Relaxed structures: Sn(100) on TaN(11−20) (ε-TaN structure)

The metal film is strained to fit the substrate, and the learned potential PET-MAD placed it. DFT then relaxed the substrate's upper half and the film's two nearest planes, with the rest of the film rigid.

The strained film alone (24 Sn atoms), relaxed in r2SCAN+rVV10:
24
Lattice="0 5.8085 0 -8.9876 0 0 0 0 31.5844" pbc="T T F"
Sn -0.089 2.91 16.241
Sn -5.549 0.005 16.565
Sn -8.522 0.006 17.125
Sn -6.168 2.909 17.244
Sn -2.544 0.006 17.301
Sn -3.063 2.91 17.34
Sn -0.063 2.909 19.241
Sn -5.516 0.004 19.563
Sn -8.511 0.004 20.136
Sn -2.52 0.005 20.255
Sn -6.158 2.909 20.271
Sn -3.053 2.909 20.304
Sn -7.891 0.005 23.161
Sn -4.895 0.005 23.161
Sn -1.899 0.005 23.161
Sn -7.142 2.909 23.161
Sn -4.146 2.909 23.161
Sn -1.151 2.909 23.161
Sn -8.64 0.005 26.095
Sn -5.644 0.005 26.095
Sn -2.648 0.005 26.095
Sn -6.393 2.909 26.095
Sn -3.397 2.909 26.095
Sn -0.402 2.909 26.095

The substrate's slab alone (24 N and 24 Ta atoms), relaxed in r2SCAN+rVV10:
48
Lattice="0 5.8085 0 -8.9876 0 0 0 0 31.5844" pbc="T T F"
N -7.264 0 5.5
N -1.728 0 5.5
N -7.264 2.904 5.5
N -1.728 2.904 5.5
Ta -6.167 1.452 6.363
Ta -2.825 1.452 6.363
Ta -6.167 4.356 6.363
Ta -2.825 4.356 6.363
N -4.496 0 6.464
Ta -0.002 0 6.491
N -4.496 2.904 6.464
Ta -0.002 2.905 6.491
Ta -4.494 0 8.682
Ta -4.494 2.904 8.682
Ta -7.449 1.452 8.846
Ta -1.54 1.452 8.845
Ta -7.449 4.356 8.846
Ta -1.54 4.356 8.845
N -0.001 0 9.249
N -0.001 2.904 9.249
N -6.259 0 9.819
N -2.729 0 9.819
N -6.259 2.904 9.819
N -2.729 2.904 9.819
Ta -0.001 0 11.333
Ta -0.001 2.904 11.333
Ta -5.99 1.452 11.4
Ta -2.998 1.452 11.4
Ta -5.99 4.356 11.4
Ta -2.998 4.356 11.4
N -4.494 0 12.218
N -4.494 2.904 12.218
N -7.25 0 12.344
N -1.739 0 12.344
N -7.25 2.904 12.344
N -1.739 2.904 12.344
Ta -7.454 1.452 13.95
Ta -4.495 1.452 14.002
Ta -1.535 1.452 13.951
Ta -7.454 4.356 13.95
Ta -4.495 4.356 14.002
Ta -1.535 4.356 13.951
N -0.001 0 14.481
N -0.001 2.904 14.481
N -5.987 0 14.605
N -3.002 0 14.605
N -5.987 2.904 14.605
N -3.002 2.904 14.605

The strained film alone (24 Sn atoms), relaxed in r2SCAN+rVV10:
24
Lattice="0 5.8085 0 -8.9876 0 0 0 0 31.5844" pbc="T T F"
Sn -8.003 0.241 16.913
Sn -5.007 0.241 16.913
Sn -2.011 0.241 16.913
Sn -8.036 3.145 16.92
Sn -5.04 3.145 16.92
Sn -2.045 3.145 16.92
Sn -6.309 0.237 19.697
Sn -3.313 0.237 19.697
Sn -0.317 0.237 19.697
Sn -6.711 3.142 19.698
Sn -3.715 3.142 19.698
Sn -0.719 3.142 19.698
Sn -8.387 0.238 22.692
Sn -5.391 0.238 22.692
Sn -2.396 0.238 22.692
Sn -7.638 3.142 22.692
Sn -4.642 3.142 22.692
Sn -1.647 3.142 22.692
Sn -6.14 0.238 25.625
Sn -3.144 0.238 25.625
Sn -0.148 0.238 25.625
Sn -6.889 3.142 25.625
Sn -3.893 3.142 25.625
Sn -0.898 3.142 25.625
